Relaxed crystal structures

(ClO2)OsF6 (Pmmn), relaxed in r2SCAN+rVV10:
{"group": "Pmmn", "origin": 2, "cell": {"a": 7.143, "b": 7.012, "c": 5.659}, "sites": [["Os", "2a", 0.25, 0.25, -0.0056], ["Cl", "2b", 0.25, 0.75, 0.3644], ["O", "4e", 0.25, 0.5771, 0.4947], ["F", "4e", 0.25, -0.0182, -0.0069], ["F", "4f", 0.0623, 0.25, 0.2223], ["F", "4f", 0.07, 0.25, 0.7457]]}

Ca2CrOsO6 (P21/c), relaxed in r2SCAN+rVV10:
{"group": "P2_1/n", "cell": {"a": 5.33, "b": 5.445, "c": 7.598, "beta": 89.9}, "sites": [["Ca", "4e", 0.9889, 0.0496, 0.2492], ["Cr", "2c", 0.5, 0, 0.5], ["Os", "2b", 0.5, 0, 0], ["O", "4e", 0.0838, 0.4797, 0.2498], ["O", "4e", 0.7035, 0.2934, 0.0437], ["O", "4e", 0.7038, 0.2942, 0.4571]]}

Sr3Os2Tc2O12 (P-4m2), relaxed in r2SCAN+rVV10:
{"group": "P-4m2", "cell": {"a": 5.523, "c": 7.793}, "sites": [["Sr", "1b", 0.5, 0.5, 0], ["Sr", "1c", 0.5, 0.5, 0.5], ["Sr", "1d", 0, 0, 0.5], ["Os", "2g", 0, 0.5, 0.2454], ["Tc", "2g", 0, 0.5, 0.7562], ["O", "2g", 0, 0.5, 0.0021], ["O", "2g", 0, 0.5, 0.4985], ["O", "8l", 0.2543, 0.2578, 0.2568]]}

LaOsTcO6 (P312), relaxed in r2SCAN+rVV10:
{"group": "P312", "cell": {"a": 5.249, "c": 5.113}, "sites": [["La", "1a", 0, 0, 0], ["Tc", "1d", "1/3", "2/3", 0.5], ["Os", "1f", "2/3", "1/3", 0.5], ["O", "6l", 0.3712, 0.0059, 0.2893]]}

Sr3Os2Tc2O12 (R32), relaxed in r2SCAN+rVV10:
{"group": "R32", "cell": {"a": 5.523, "c": 26.797}, "sites": [["Sr", "3b", 0, 0, 0.5], ["Sr", "6c", 0, 0, 0.2513], ["Tc", "6c", 0, 0, 0.1232], ["Os", "6c", 0, 0, 0.3734], ["O", "9d", 0.4624, 0, 0], ["O", "9e", 0.464, 0, 0.5], ["O", "18f", 0.5318, -0.0142, 0.249]]}

Sr2CrOsO6 (Fm-3m), relaxed in r2SCAN+rVV10:
{"group": "Fm-3m", "cell": {"a": 7.778}, "sites": [["Sr", "8c", 0.25, 0.25, 0.25], ["Os", "4a", 0, 0, 0], ["Cr", "4b", 0.5, 0.5, 0.5], ["O", "24e", 0.2503, 0, 0]]}
